Relaxed crystal structures

NaNi2Mo2O10H3 (C2/m), relaxed in r2SCAN+U:
{"group": "C2/m", "cell": {"a": 9.267, "b": 6.256, "c": 7.588, "beta": 115.86}, "sites": [["Na", "2a", 0, 0, 0], ["Ni", "4f", 0.25, 0.25, 0.5], ["Mo", "4i", 0.4215, 0, 0.2168], ["O", "4i", 0.1457, 0, 0.5803], ["O", "4i", 0.2637, 0, 0.9844], ["O", "4i", 0.3323, 0, 0.3888], ["O", "8j", 0.0416, 0.271, 0.2438], ["H", "2c", 0, 0, 0.5], ["H", "4i", 0.1801, 0, 0.7218]]}

NiMoO4(OH) (P-1), relaxed in r2SCAN+U:
{"group": "P-1", "cell": {"a": 5.802, "b": 5.943, "c": 7.648, "alpha": 90.07, "beta": 110.32, "gamma": 55.61}, "sites": [["Ni", "1f", 0.5, 0, 0.5], ["Ni", "1h", 0.5, 0.5, 0.5], ["Mo", "2i", 0.8667, 0.5823, 0.2311], ["O", "2i", 0.355, 0.8449, 0.5984], ["O", "2i", 0.6155, 0.6984, 0.994], ["O", "2i", 0.6564, 0.6901, 0.3915], ["O", "2i", 0.1263, 0.2039, 0.2832], ["O", "2i", 0.0809, 0.7078, 0.2634], ["H", "2i", 0.4556, 0.7951, 0.7396]]}

Ni2O2(OH) (C2/m), relaxed in r2SCAN+U:
{"group": "C2/m", "cell": {"a": 14.926, "b": 2.913, "c": 5.101, "beta": 106.5}, "sites": [["Ni", "2a", 0, 0, 0], ["Ni", "2d", 0, 0.5, 0.5], ["Ni", "4i", 0.1672, 0.5, 0.3169], ["O", "4i", 0.073, 0, 0.3623], ["O", "4i", 0.0704, 0.5, 0.9218], ["O", "4i", 0.2552, 0, 0.2834], ["H", "4i", 0.2931, 0, 0.1584]]}
